Relaxed structures from a DFT study of an O vacancy holding one H in amorphous In-Ga oxide (In:Ga = 1:1)

They can include metastable forms and reference structures, such as a clean host or a free molecule. Learned potentials proposed many of the starting structures, and made any amorphous part.

A periodic cell (Ga36HIn36O107, charge +1), relaxed in r2SCAN:
180
Lattice="13.3057 0 0 0 13.3057 0 0 0 13.3057" pbc="T T T"
In 8.853 6.261 0.076
O 11.644 10.819 0.099
O 10.374 7.711 0.427
In 0.55 1.536 0.512
O 5.274 2.664 0.518
O 8.025 4.322 0.716
In 6.497 8.635 0.791
Ga 11.975 4.034 0.867
O 6.23 10.653 0.874
Ga 9.2 2.878 1.025
O 7.096 6.742 1.188
In 3.09 7.645 1.187
Ga 7.868 0.136 1.278
Ga 3.554 2.923 1.323
O 12.958 5.544 1.266
Ga 2.304 11.052 1.31
O 12.068 0.505 1.415
O 9.399 12.496 1.421
In 13.013 9.587 1.536
O 2.019 9.267 1.706
O 9.273 9.568 1.8
O 8.024 1.835 1.92
O -0.001 3.054 1.991
O 10.61 3.55 1.963
O 2.937 4.47 2.131
O 0.613 11.324 2.091
O 1.273 0.683 2.294
O 3.558 11.932 2.362
O 6.423 13.193 2.364
O 9.508 6.214 2.534
Ga 10.052 7.987 2.504
O 3.942 1.685 2.637
Ga 12.731 12.589 2.587
In 6.056 2.018 2.721
In 7.406 5.431 2.735
O 4.335 6.939 2.74
O 11.968 8.188 2.701
Ga 9.639 11.164 2.659
In 0.937 4.759 2.821
In 5.589 11.371 2.825
O 5.699 4.15 2.892
Ga 2.872 0.227 3.081
Ga 4.218 5.121 3.32
O 11.371 11.329 3.267
O 6.178 9.33 3.498
O 1.321 6.685 3.618
O 8.394 3.893 3.746
In 13.181 1.898 3.758
In 10.332 4.645 3.817
O 8.226 11.287 3.864
Ga 12.851 7.202 4.014
O 12.296 5.388 4.117
Ga 5.211 7.848 4.119
O 9.307 8.474 4.243
O 12.707 13.298 4.293
O 6.671 6.726 4.36
Ga 7.794 9.563 4.51
O 6.773 1.602 4.676
O 1.126 3.32 4.668
O 2.523 0.262 4.85
O 11.536 2.893 4.861
O 5.743 12.088 4.856
O 3.65 5.289 5.031
In 7.651 13.05 4.965
Ga 11.448 11.987 5.112
Ga 7.657 3.098 5.22
O 10.003 13.267 5.24
Ga 2.388 6.691 5.268
O 3.943 8.03 5.412
O 12.049 7.855 5.532
H 4.179 2.73 5.646
O 9.185 5.59 5.66
O 1.4 8.363 5.749
Ga 10.427 8.669 5.73
Ga 10.548 1.621 5.807
O 10.408 10.502 5.786
In 12.97 4.399 5.936
Ga 7.372 5.986 5.881
O 2.981 11.036 5.929
In 2.468 2.038 6.022
O 6.557 4.321 6.029
O 9.005 2.536 6.292
Ga 2.868 9.296 6.286
O 7.673 9.667 6.325
O 1.155 5.843 6.413
In 1.372 12.424 6.441
O 12.698 11.725 6.455
In 4.551 12.273 6.481
O 0.67 1.143 6.736
In 4.662 4.214 6.893
O 7.839 12.853 7.059
In 0.084 7.711 7.227
In 9.122 11.24 7.209
O 11.694 5.593 7.319
Ga 9.91 5.973 7.285
O 9.696 7.841 7.277
O 3.129 0.201 7.367
O 6.952 6.82 7.445
O 11.181 1.838 7.557
O 0.217 3.684 7.834
O 3.696 5.799 7.791
O 3.049 3.051 7.938
Ga 7.533 8.622 7.898
Ga 12.971 1.941 8.024
O 2.876 8.829 8.089
Ga 12.475 11.014 8.244
O 1.099 11.082 8.202
In 9.447 2.757 8.327
O 12.175 9.125 8.279
O 5.585 11.845 8.283
In 1.913 4.873 8.417
O 5.72 8.976 8.456
O 10.738 11.731 8.521
O 9.114 4.866 8.613
Ga 6.9 13.23 8.641
O 5.439 1.142 8.803
O 5.939 4.216 8.85
In 4.348 7.446 8.774
O 8.679 9.998 8.832
O 0.593 6.505 8.961
O 7.868 1.681 9.059
Ga 12.293 5.637 9.099
In 3.37 1.236 9.15
In 10.315 8.511 9.261
Ga 2.009 9.944 9.29
In 7.23 5.766 9.39
Ga 5.253 10.477 9.421
Ga 6.271 2.594 9.544
O 8.159 7.697 9.615
O 13.059 1.329 9.738
O 10.901 6.588 9.897
O 3.526 10.652 10.147
O 12.11 4.144 10.186
O 7.71 12.644 10.229
In 9.632 11.506 10.293
O 12.883 11.586 10.256
O 9.884 2.751 10.424
O 3.095 7.005 10.389
O 2.275 13.249 10.503
O 1.837 4.116 10.612
O 5.73 6.993 10.581
O 1.069 9.051 10.618
Ga 0.434 13.147 10.622
In 10.043 4.844 10.808
O 4.131 2.243 10.88
Ga 7.016 8.345 10.924
O 6.229 10.017 10.93
O 10.743 9.608 10.999
O 10.417 0 11.223
In 11.613 1.876 11.233
In 8.556 1.158 11.258
Ga 1.485 7.35 11.263
O 6.797 2.517 11.367
Ga 0.205 4.38 11.391
O 8.013 5.316 11.438
Ga 3.193 11.924 11.489
O 0.049 6.195 11.572
In 12.758 10.055 11.618
Ga 3.196 3.578 11.719
Ga 4.215 6.708 11.867
O 4.862 12.565 11.892
O 13.01 0.454 12.23
O 4.535 4.85 12.164
O 8.829 11.224 12.239
In 6.766 11.556 12.234
In 5.331 1.2 12.321
O 7.955 8.324 12.512
O 12.773 3.183 12.638
In 6.481 4.197 12.632
O 7.232 0.264 12.848
O 10.71 5.147 12.817
O 2.436 6.715 12.806
O 2.116 11.456 12.853
O 9.861 1.81 12.974
O 13.21 8.578 13.048
In 9.777 9.584 12.981
O 2.424 2.638 13.201
In 12.154 6.804 13.161
O 4.744 7.958 13.18
In 10.92 12.883 13.254

A periodic cell (Ga36HIn36O107, charge +1), relaxed in HSE06:
180
Lattice="13.3057 0 0 0 13.3057 0 0 0 13.3057" pbc="T T T"
In 8.837 6.27 0.049
O 11.644 10.809 0.082
O 10.362 7.702 0.419
In 0.556 1.539 0.516
O 5.264 2.655 0.492
O 8.001 4.348 0.697
In 6.513 8.641 0.757
Ga 11.972 4.029 0.862
O 6.224 10.641 0.882
Ga 9.182 2.904 1.004
O 7.155 6.797 1.232
In 3.123 7.675 1.189
Ga 7.87 0.148 1.262
Ga 3.563 2.919 1.322
O 12.943 5.541 1.266
Ga 2.304 11.073 1.321
O 12.081 0.485 1.406
O 9.396 12.499 1.407
In 13.033 9.57 1.517
O 2.026 9.278 1.674
O 9.3 9.579 1.793
O 8 1.854 1.881
O 10.594 3.564 1.942
O 13.297 3.054 1.988
O 0.598 11.311 2.087
O 2.933 4.447 2.158
O 1.278 0.688 2.286
O 6.428 13.192 2.345
O 3.555 11.932 2.391
Ga 10.048 7.993 2.503
O 3.958 1.676 2.627
O 9.518 6.222 2.563
Ga 12.728 12.582 2.598
In 6.06 2.014 2.724
In 7.407 5.442 2.735
O 4.326 6.945 2.745
O 11.971 8.198 2.689
Ga 9.635 11.175 2.658
In 0.933 4.757 2.812
In 5.591 11.385 2.833
O 5.699 4.154 2.877
Ga 2.869 0.238 3.09
Ga 4.221 5.121 3.323
O 11.356 11.355 3.284
O 6.165 9.357 3.544
O 1.297 6.672 3.624
In 13.171 1.905 3.748
O 8.39 3.907 3.744
In 10.326 4.647 3.803
O 8.233 11.3 3.873
Ga 12.829 7.19 4.001
O 12.28 5.383 4.118
Ga 5.208 7.855 4.121
O 9.308 8.502 4.241
O 12.697 0.013 4.286
O 6.653 6.717 4.36
Ga 7.793 9.581 4.524
O 6.809 1.599 4.656
O 1.105 3.308 4.667
O 11.529 2.894 4.847
O 2.493 0.272 4.852
O 5.746 12.114 4.862
O 3.653 5.305 5.032
In 7.658 13.049 4.988
Ga 11.444 12.002 5.123
Ga 7.66 3.108 5.219
O 10.005 13.281 5.249
Ga 2.376 6.691 5.261
O 3.928 8.037 5.399
O 12.048 7.86 5.519
H 4.149 2.748 5.637
O 9.165 5.582 5.665
Ga 10.426 8.676 5.728
Ga 10.542 1.637 5.801
O 1.403 8.353 5.777
O 10.416 10.507 5.809
In 12.969 4.399 5.925
Ga 7.357 5.978 5.877
In 2.459 2.027 6.031
O 6.535 4.315 6.019
O 2.986 11.033 5.954
O 9.002 2.547 6.296
Ga 2.868 9.29 6.298
O 7.684 9.663 6.339
O 1.152 5.832 6.403
O 12.705 11.739 6.456
In 4.564 12.249 6.492
In 1.386 12.42 6.464
O 0.701 1.122 6.795
In 4.648 4.221 6.894
O 7.849 12.825 7.066
In 0.066 7.699 7.215
In 9.131 11.222 7.231
O 11.682 5.577 7.306
Ga 9.902 5.968 7.278
O 9.712 7.835 7.272
O 3.167 0.198 7.361
O 6.964 6.813 7.443
O 11.182 1.852 7.545
O 0.218 3.675 7.813
O 3.694 5.783 7.83
O 3.052 3.045 7.938
Ga 7.527 8.613 7.902
Ga 12.965 1.939 8.034
O 2.904 8.848 8.103
Ga 12.476 11.005 8.234
O 1.094 11.065 8.201
In 9.459 2.757 8.326
O 12.175 9.118 8.273
O 5.595 11.83 8.285
In 1.897 4.862 8.404
O 5.719 8.956 8.482
O 10.74 11.71 8.543
O 9.118 4.856 8.611
Ga 6.914 13.215 8.646
O 5.46 1.125 8.833
O 5.965 4.206 8.841
In 4.329 7.441 8.797
O 8.691 9.981 8.838
O 0.577 6.492 8.929
In 3.39 1.234 9.14
O 7.889 1.678 9.05
Ga 12.278 5.641 9.083
In 10.318 8.507 9.252
Ga 2.01 9.945 9.301
In 7.233 5.763 9.381
Ga 5.244 10.468 9.425
Ga 6.304 2.587 9.526
O 8.15 7.689 9.605
O 13.024 1.327 9.747
O 10.887 6.585 9.881
O 12.11 4.164 10.179
O 3.522 10.667 10.15
O 7.744 12.649 10.221
In 9.633 11.497 10.306
O 12.909 11.587 10.268
O 9.903 2.743 10.415
O 3.091 7.037 10.421
O 2.276 13.256 10.484
O 1.835 4.121 10.617
O 5.727 6.982 10.576
O 1.073 9.057 10.633
Ga 0.436 13.16 10.626
In 10.043 4.837 10.798
O 4.114 2.224 10.889
Ga 7.006 8.342 10.905
O 6.223 10.016 10.934
O 10.743 9.597 10.993
In 8.567 1.152 11.258
In 11.605 1.867 11.259
Ga 1.491 7.372 11.313
O 10.415 13.287 11.266
O 6.801 2.505 11.354
Ga 0.2 4.39 11.381
O 8.011 5.301 11.422
Ga 3.199 11.945 11.487
O 0.062 6.203 11.588
In 12.742 10.047 11.6
Ga 3.189 3.565 11.718
Ga 4.219 6.697 11.873
O 4.873 12.569 11.891
O 13.026 0.477 12.233
O 4.535 4.84 12.159
O 8.803 11.176 12.222
In 6.757 11.546 12.245
In 5.34 1.197 12.303
O 7.951 8.306 12.49
O 12.764 3.195 12.632
In 6.476 4.176 12.607
O 7.236 0.251 12.831
O 10.692 5.162 12.796
O 2.45 6.736 12.836
O 2.152 11.499 12.874
O 9.844 1.84 12.956
O 13.185 8.571 13.034
In 9.783 9.573 12.977
O 2.417 2.649 13.212
In 12.14 6.794 13.159
O 4.768 7.936 13.185
In 10.938 12.86 13.268

A periodic cell (Ga36In36O108), relaxed in r2SCAN:
180
Lattice="13.3057 0 0 0 13.3057 0 0 0 13.3057" pbc="T T T"
In 8.831 6.18 0.1
O 11.625 10.794 0.069
O 10.334 7.656 0.344
In 0.551 1.53 0.497
O 5.279 2.673 0.512
O 8.098 4.17 0.696
Ga 11.966 4.035 0.819
In 3.042 7.844 0.772
In 6.178 8.36 0.808
O 6.787 6.312 0.861
O 6.13 10.459 0.897
Ga 9.233 2.759 1.068
O 12.961 5.552 1.19
Ga 7.883 0.027 1.298
Ga 3.569 2.842 1.316
Ga 2.245 11.067 1.312
O 12.061 0.518 1.415
O 9.426 12.419 1.422
In 12.941 9.599 1.483
O 1.877 9.274 1.551
O 9.305 9.562 1.797
O 0.006 3.077 1.941
O 8.073 1.705 1.989
O 10.627 3.542 1.958
O 0.565 11.322 2.101
O 4.588 7.814 2.163
O 1.261 0.671 2.273
O 2.93 4.212 2.353
O 9.323 6.239 2.422
O 3.506 11.857 2.419
O 6.425 13.044 2.354
O 3.988 1.52 2.541
Ga 9.977 7.978 2.501
In 7.238 5.309 2.649
Ga 12.742 12.628 2.607
In 0.945 4.821 2.747
O 11.872 8.205 2.656
Ga 9.666 11.126 2.699
In 6.078 1.852 2.753
In 5.547 11.219 2.857
O 5.667 3.924 2.979
Ga 2.843 0.179 3.093
O 11.39 11.358 3.299
O 1.19 6.767 3.538
In 13.152 1.962 3.724
O 8.365 3.883 3.714
O 6.161 9.321 3.674
Ga 4.098 4.338 3.843
In 10.268 4.67 3.772
O 8.284 11.266 3.923
Ga 12.748 7.23 3.96
Ga 5.017 7.679 3.968
O 12.203 5.424 4.072
O 6.625 6.67 4.228
O 12.703 0.056 4.303
O 3.826 6.054 4.312
O 9.283 8.461 4.256
O 1.07 3.416 4.628
Ga 7.751 9.545 4.555
O 6.809 1.556 4.716
O 2.424 0.368 4.833
O 11.527 2.924 4.851
O 5.737 12.109 4.86
In 7.67 13.005 4.984
Ga 2.352 6.92 5.091
Ga 11.461 12.018 5.125
Ga 7.672 3.085 5.208
O 4.002 3.265 5.338
O 10.029 13.286 5.303
O 3.91 8.235 5.366
O 12.016 7.859 5.517
O 9.185 5.64 5.596
O 1.337 8.534 5.67
Ga 10.398 8.683 5.734
Ga 10.58 1.656 5.826
Ga 7.352 6.029 5.788
O 10.465 10.508 5.812
In 12.99 4.498 5.89
O 2.956 11.162 5.913
In 2.405 2.129 6.028
O 6.636 4.329 6.069
Ga 2.83 9.424 6.244
O 9.024 2.558 6.301
O 1.236 5.958 6.309
O 7.772 9.687 6.37
In 1.36 12.512 6.433
O 12.702 11.792 6.476
In 4.573 12.317 6.49
O 0.659 1.213 6.789
In 4.863 4.038 7.125
O 7.848 12.843 7.076
Ga 9.916 5.966 7.23
In 0.101 7.788 7.166
In 9.172 11.26 7.22
O 3.148 0.276 7.322
O 11.71 5.608 7.292
O 9.717 7.828 7.291
O 6.975 6.844 7.398
O 3.812 5.774 7.521
O 11.214 1.931 7.578
O 0.327 3.778 7.783
Ga 7.544 8.648 7.921
O 3.118 3.049 7.979
O 2.86 8.848 8.028
Ga 12.995 2.063 8.069
Ga 12.488 11.042 8.245
O 1.118 11.111 8.178
In 9.443 2.758 8.346
O 12.193 9.146 8.279
O 5.546 11.904 8.322
In 2.035 4.969 8.354
O 5.713 9.033 8.374
In 4.399 7.442 8.528
O 9.142 4.873 8.584
O 10.757 11.75 8.557
Ga 6.914 13.253 8.641
O 5.47 1.216 8.709
O 8.713 10.009 8.839
O 0.607 6.545 8.916
O 6.002 4.191 8.95
In 3.405 1.218 9.139
O 7.88 1.69 9.102
Ga 12.308 5.647 9.073
In 10.32 8.504 9.259
Ga 2.017 9.96 9.258
In 7.287 5.787 9.367
Ga 5.258 10.486 9.415
O 8.14 7.732 9.644
Ga 6.283 2.562 9.668
O 13.074 1.349 9.752
O 10.919 6.583 9.898
O 3.057 6.73 10.048
O 12.108 4.104 10.081
O 3.525 10.65 10.143
O 12.938 11.565 10.249
O 7.713 12.655 10.218
In 9.579 11.474 10.303
O 5.705 6.956 10.387
O 9.887 2.728 10.456
O 1.084 8.998 10.541
O 2.295 13.253 10.487
O 1.846 4.035 10.562
Ga 0.454 13.146 10.614
In 10.061 4.824 10.798
O 4.203 2.191 10.87
Ga 1.439 7.205 10.906
O 6.258 10.011 10.885
Ga 6.936 8.293 10.982
O 10.723 9.593 10.998
In 11.594 1.81 11.245
O 10.418 13.245 11.23
In 8.557 1.107 11.292
Ga 0.2 4.295 11.308
O 8.039 5.309 11.42
O 6.835 2.505 11.458
O 0.009 6.117 11.457
Ga 3.197 11.924 11.488
Ga 4.163 6.611 11.594
In 12.748 10.015 11.576
Ga 3.209 3.517 11.681
O 4.864 12.541 11.925
O 4.527 4.811 12.063
O 13.022 0.416 12.229
O 8.76 11.164 12.236
In 5.376 1.169 12.377
In 6.691 11.424 12.364
O 2.403 6.695 12.519
O 12.767 3.148 12.592
O 7.826 8.261 12.604
In 6.467 4.275 12.71
O 4.674 8.04 12.684
O 10.737 5.093 12.8
O 2.106 11.492 12.85
O 7.234 0.174 12.876
O 9.894 1.708 13.002
O 13.149 8.561 13.003
In 9.699 9.529 12.975
In 12.139 6.784 13.056
O 2.439 2.612 13.176
In 10.935 12.845 13.268

A periodic cell (Ga36HIn36O107, net moment 1 μB), relaxed in r2SCAN:
180
Lattice="13.3057 0 0 0 13.3057 0 0 0 13.3057" pbc="T T T"
In 8.687 6.253 0.012
In 11.113 12.883 0.039
O 2.385 2.705 0.125
O 11.612 10.803 0.106
O 2.216 5.853 0.395
O 10.192 7.734 0.384
O 5.285 2.653 0.529
In 0.573 1.589 0.614
O 8.011 4.227 0.699
In 5.962 8.321 0.69
O 6.604 6.297 0.774
O 6.021 10.406 0.889
Ga 9.171 2.851 1.049
In 2.885 7.63 1.032
Ga 11.95 3.95 1.075
Ga 7.925 0.033 1.291
O 12.586 5.636 1.294
Ga 2.255 10.979 1.34
O 9.496 12.473 1.399
O 12.119 0.601 1.542
Ga 3.65 2.817 1.486
In 12.919 9.598 1.556
O 1.809 9.219 1.668
O 9.262 9.674 1.81
O 8.067 1.727 1.947
In 1.209 5.06 1.98
O 0.56 11.378 2.016
O 0.101 3.181 2.065
O 10.509 3.56 2.056
O 4.554 7.975 2.266
O 1.351 0.72 2.394
O 9.139 6.317 2.388
Ga 9.872 8.036 2.444
O 6.533 13.005 2.41
O 3.499 11.793 2.465
O 4.095 1.406 2.601
O 2.89 4.013 2.647
In 7.102 5.343 2.583
O 11.76 8.215 2.646
Ga 9.73 11.202 2.713
Ga 12.825 12.679 2.701
In 6.136 1.865 2.773
In 5.557 11.212 2.85
O 5.555 3.94 3.015
Ga 2.919 0.119 3.195
O 11.454 11.393 3.315
O 1 6.686 3.361
O 8.224 3.944 3.703
O 6.238 9.383 3.703
In 10.061 4.836 3.762
In 0.216 1.967 3.863
Ga 12.557 7.075 3.855
Ga 4.073 4.524 3.974
O 8.374 11.312 3.964
Ga 5.069 7.84 4.054
O 11.957 5.384 4.194
O 6.507 6.624 4.229
O 3.694 6.313 4.309
O 9.285 8.467 4.255
O 12.881 0.019 4.414
Ga 7.819 9.606 4.579
O 6.85 1.575 4.737
O 5.721 12.134 4.839
O 11.843 2.766 4.91
Ga 2.03 6.762 4.91
O 2.538 0.325 4.957
In 7.665 13.005 4.968
O 1.341 3.245 5.075
Ga 7.712 3.095 5.248
Ga 11.553 12 5.164
O 10.144 13.265 5.365
O 12.066 7.903 5.459
O 1.536 8.464 5.539
O 9.071 5.71 5.615
Ga 10.425 8.677 5.719
Ga 10.748 1.626 5.821
Ga 7.259 6.01 5.776
O 4.475 8.408 5.763
O 10.516 10.495 5.824
In 12.977 4.371 5.86
O 2.981 11.119 5.979
H 4.438 2.482 6.063
O 9.239 2.696 6.138
O 6.613 4.295 6.125
O 0.993 5.986 6.215
Ga 2.958 9.361 6.217
In 2.524 2.001 6.301
O 7.833 9.724 6.393
O 12.782 11.679 6.499
In 4.605 12.29 6.5
In 1.398 12.463 6.525
O 7.889 12.837 7.034
O 0.776 1.115 7.115
In 0.143 7.805 7.069
In 4.837 3.946 7.183
O 11.555 5.318 7.189
In 9.249 11.301 7.23
Ga 9.854 5.944 7.255
O 9.719 7.821 7.282
O 6.81 6.869 7.37
O 3.27 0.236 7.486
O 11.243 1.912 7.63
O 3.745 5.681 7.565
In 4.654 7.512 7.757
Ga 7.655 8.699 7.938
O 0.259 3.86 8.022
O 2.857 8.747 8.012
Ga 12.997 2.064 8.204
In 9.405 2.73 8.246
O 3.09 3.015 8.211
O 12.273 9.112 8.258
Ga 12.544 11.016 8.288
O 1.159 11.113 8.264
O 5.67 11.881 8.274
O 5.834 9.061 8.43
O 7.577 1.883 8.486
Ga 6.953 0 8.605
O 8.988 4.851 8.557
O 10.843 11.772 8.566
In 2.134 4.883 8.729
Ga 12.326 5.302 8.868
O 0.524 6.466 8.864
O 8.832 10.009 8.858
O 5.826 4.191 9.05
Ga 2.095 9.92 9.243
In 10.419 8.451 9.256
O 5.46 0.956 9.403
In 3.376 1.168 9.358
In 7.158 5.782 9.369
Ga 5.292 10.512 9.406
O 8.16 7.697 9.598
Ga 6.32 2.561 9.657
O 10.963 6.447 9.654
O 13.023 1.365 9.893
O 3.564 10.655 10.119
O 8.003 12.871 10.061
O 12.016 4.047 10.252
O 2.817 6.509 10.276
In 9.692 11.51 10.315
O 12.906 11.569 10.332
O 9.738 2.658 10.361
O 5.689 7.028 10.392
Ga 1.14 7.199 10.528
O 1.066 9.011 10.503
O 2.24 13.177 10.601
In 9.94 4.839 10.696
Ga 0.399 13.155 10.728
O 1.71 3.959 10.751
Ga 6.963 8.341 10.894
O 6.256 10.05 10.9
O 10.767 9.544 11.02
O 3.969 2.197 11.118
In 11.531 1.916 11.305
In 8.598 1.083 11.429
O 6.869 2.485 11.437
O 7.903 5.293 11.366
O 10.485 13.252 11.362
Ga 0.088 4.364 11.475
Ga 4.221 6.602 11.458
Ga 3.187 11.846 11.539
O 0.042 6.186 11.597
In 12.783 10.024 11.659
Ga 3.091 3.588 11.915
O 4.481 4.842 12.043
O 4.827 12.491 12.036
O 8.69 11.15 12.154
In 5.35 1.163 12.307
O 13.035 0.461 12.358
In 6.638 11.391 12.449
O 7.708 8.267 12.586
In 6.396 4.261 12.685
O 10.518 5.253 12.654
O 4.265 7.913 12.737
O 12.673 3.21 12.761
O 7.221 0.15 12.881
O 2.102 11.294 12.856
O 9.92 1.845 13.002
In 11.96 6.818 13.045
In 9.681 9.614 12.996
O 13.092 8.544 13.065

A periodic cell (Ga36HIn36O107, net moment 1 μB), relaxed in HSE06:
180
Lattice="13.3057 0 0 0 13.3057 0 0 0 13.3057" pbc="T T T"
In 11.123 12.872 0.04
O 2.397 2.698 0.137
O 11.616 10.804 0.089
O 2.228 5.877 0.434
O 10.18 7.745 0.395
O 5.275 2.648 0.501
In 0.59 1.576 0.622
O 7.992 4.251 0.677
In 5.966 8.335 0.68
O 6.621 6.337 0.803
O 6.037 10.411 0.887
Ga 9.156 2.878 1.031
In 2.916 7.639 1.042
Ga 11.985 3.906 1.129
Ga 7.923 0.053 1.277
O 12.6 5.603 1.273
Ga 2.252 10.995 1.357
O 9.493 12.494 1.394
O 12.135 0.578 1.526
Ga 3.667 2.83 1.498
In 12.934 9.576 1.53
O 1.812 9.224 1.613
O 9.276 9.698 1.806
O 8.036 1.754 1.908
O 10.491 3.584 2.043
In 1.223 5.066 1.99
O 0.546 11.348 2.038
O 0.131 3.162 2.088
O 4.565 8.019 2.264
O 1.36 0.704 2.388
O 9.127 6.344 2.397
Ga 9.874 8.056 2.435
O 6.53 13.011 2.39
O 3.502 11.792 2.49
O 4.105 1.411 2.608
In 7.08 5.348 2.577
O 11.767 8.216 2.635
O 2.895 4.017 2.657
Ga 9.718 11.227 2.713
Ga 12.814 12.663 2.704
In 6.138 1.862 2.791
In 5.566 11.23 2.852
O 5.545 3.935 2.991
Ga 2.927 0.127 3.204
O 11.43 11.418 3.331
O 0.978 6.684 3.364
O 8.217 3.974 3.699
In 10.033 4.89 3.735
O 6.225 9.415 3.732
In 0.263 1.939 3.89
Ga 12.541 7.071 3.856
Ga 4.076 4.526 3.997
O 8.37 11.332 3.973
Ga 5.063 7.849 4.05
O 11.926 5.386 4.194
O 6.49 6.624 4.227
O 9.287 8.497 4.247
O 3.67 6.334 4.277
O 12.875 0.019 4.402
Ga 7.818 9.624 4.584
O 6.904 1.578 4.722
O 5.719 12.172 4.85
O 2.483 0.351 4.95
O 11.891 2.744 4.924
Ga 2.017 6.772 4.902
In 7.67 13.005 5.001
O 1.345 3.23 5.103
Ga 7.733 3.111 5.244
Ga 11.547 12.019 5.175
O 12.051 7.91 5.449
O 10.149 13.285 5.379
O 9.062 5.718 5.621
O 1.53 8.459 5.571
Ga 10.415 8.688 5.717
Ga 10.758 1.642 5.822
Ga 7.251 6.006 5.77
O 4.452 8.408 5.756
O 10.522 10.504 5.844
In 12.974 4.363 5.854
O 2.984 11.125 5.987
H 4.465 2.426 6.118
O 9.253 2.712 6.142
O 6.61 4.29 6.111
O 0.956 5.993 6.184
Ga 2.946 9.37 6.232
In 2.528 1.996 6.319
O 7.847 9.709 6.397
O 12.782 11.713 6.511
In 4.617 12.267 6.519
In 1.406 12.465 6.546
O 7.892 12.795 7.048
In 0.113 7.785 7.056
O 0.802 1.107 7.165
In 4.819 3.957 7.151
O 11.557 5.301 7.186
Ga 9.861 5.941 7.256
O 9.73 7.817 7.276
In 9.257 11.277 7.252
O 6.795 6.865 7.36
O 3.281 0.222 7.476
O 11.251 1.924 7.63
O 3.741 5.681 7.599
In 4.652 7.513 7.73
Ga 7.647 8.69 7.942
O 0.265 3.86 8.031
O 2.895 8.769 8.025
Ga 13 2.066 8.217
In 9.425 2.736 8.248
O 3.088 3.014 8.22
O 12.273 9.1 8.247
O 1.155 11.08 8.25
Ga 12.546 11.004 8.278
O 5.665 11.864 8.29
O 5.83 9.047 8.437
O 7.634 1.849 8.514
O 8.986 4.847 8.552
O 10.843 11.738 8.59
Ga 6.965 13.285 8.614
In 2.139 4.867 8.761
Ga 12.333 5.292 8.863
O 0.529 6.456 8.861
O 8.834 9.989 8.864
O 5.852 4.17 9.001
In 10.419 8.447 9.243
O 5.466 0.971 9.333
In 3.391 1.162 9.34
Ga 2.094 9.913 9.255
In 7.143 5.776 9.356
Ga 5.278 10.492 9.415
Ga 6.343 2.551 9.621
O 10.951 6.443 9.614
O 8.142 7.683 9.585
O 12.993 1.365 9.905
O 3.554 10.658 10.132
O 8.011 12.861 10.072
O 12.017 4.063 10.262
O 2.801 6.489 10.304
In 9.687 11.503 10.327
O 12.939 11.566 10.34
O 9.754 2.664 10.361
O 5.683 7.01 10.395
Ga 1.128 7.186 10.532
O 1.058 8.997 10.502
O 2.241 13.183 10.579
In 9.928 4.85 10.672
Ga 0.401 13.166 10.733
O 1.708 3.953 10.779
Ga 6.952 8.327 10.884
O 6.245 10.036 10.905
O 10.76 9.536 11.007
O 3.972 2.163 11.114
In 11.525 1.92 11.325
O 7.877 5.274 11.341
In 8.605 1.086 11.417
O 6.863 2.464 11.41
O 10.48 13.249 11.385
Ga 0.082 4.363 11.491
Ga 4.222 6.583 11.462
Ga 3.194 11.87 11.538
O 0.032 6.183 11.609
In 12.758 10.01 11.633
Ga 3.102 3.552 11.916
O 4.487 4.82 12.04
O 4.849 12.499 12.006
O 8.682 11.116 12.144
In 5.362 1.157 12.307
O 13.046 0.479 12.36
In 6.642 11.384 12.443
In 6.403 4.231 12.649
O 10.464 5.324 12.602
O 7.701 8.253 12.569
O 4.28 7.892 12.742
O 12.661 3.211 12.778
O 7.23 0.141 12.865
O 2.141 11.366 12.889
O 9.899 1.872 12.986
O 13.04 8.539 13.044
In 9.698 9.618 13
In 11.938 6.8 13.057
In 8.658 6.279 13.298
